Relaxed structures: CaWO4

In CaWO4, every O atom was replaced by S or Se. Each began in the structure of CaWO4, and the atoms and the lattice relaxed within its symmetry.

CaWO4 (P2/c), relaxed in HSE06 (VASP):
{"group": "P2/c", "cell": {"a": 5.173, "b": 5.863, "c": 5.156, "beta": 92.94}, "sites": [["Ca", "2e", 0, 0.2052, 0.75], ["O", "4g", 0.2623, 0.1297, 0.1204], ["O", "4g", 0.2994, 0.4098, 0.5367], ["W", "2f", 0.5, 0.324, 0.25]]}

CaWO4 (P2/c), relaxed in PBEsol (VASP):
{"group": "P2/c", "cell": {"a": 5.161, "b": 5.764, "c": 5.164, "beta": 93.84}, "sites": [["Ca", "2e", 0, 0.2104, 0.75], ["O", "4g", 0.2597, 0.1208, 0.1179], ["O", "4g", 0.2952, 0.4124, 0.5313], ["W", "2f", 0.5, 0.3211, 0.25]]}

CaWS4 (P2/c), relaxed in PBEsol (VASP):
{"group": "P2/c", "cell": {"a": 6.287, "b": 6.529, "c": 6.391, "beta": 103.79}, "sites": [["Ca", "2e", 0, 0.2676, 0.75], ["S", "4g", 0.2353, 0.0922, 0.1403], ["S", "4g", 0.2865, 0.4196, 0.503], ["W", "2f", 0.5, 0.3201, 0.25]]}

CaWS4 (P2/c), relaxed in r2SCAN (VASP):
{"group": "P2/c", "cell": {"a": 6.355, "b": 6.693, "c": 6.424, "beta": 102.84}, "sites": [["Ca", "2e", 0, 0.2677, 0.75], ["S", "4g", 0.2411, 0.0996, 0.1351], ["S", "4g", 0.2878, 0.42, 0.505], ["W", "2f", 0.5, 0.3208, 0.25]]}

CaWSe4 (P2/c), relaxed in PBEsol (VASP):
{"group": "P2/c", "cell": {"a": 6.571, "b": 6.845, "c": 6.701, "beta": 104.6}, "sites": [["Ca", "2e", 0, 0.2696, 0.75], ["Se", "4g", 0.2313, 0.0866, 0.1408], ["Se", "4g", 0.2842, 0.4184, 0.5021], ["W", "2f", 0.5, 0.3196, 0.25]]}

CaWSe4 (P2/c), relaxed in r2SCAN (VASP):
{"group": "P2/c", "cell": {"a": 6.681, "b": 7.027, "c": 6.714, "beta": 103.46}, "sites": [["Ca", "2e", 0, 0.2713, 0.75], ["Se", "4g", 0.2382, 0.096, 0.1339], ["Se", "4g", 0.2863, 0.4193, 0.5046], ["W", "2f", 0.5, 0.3201, 0.25]]}
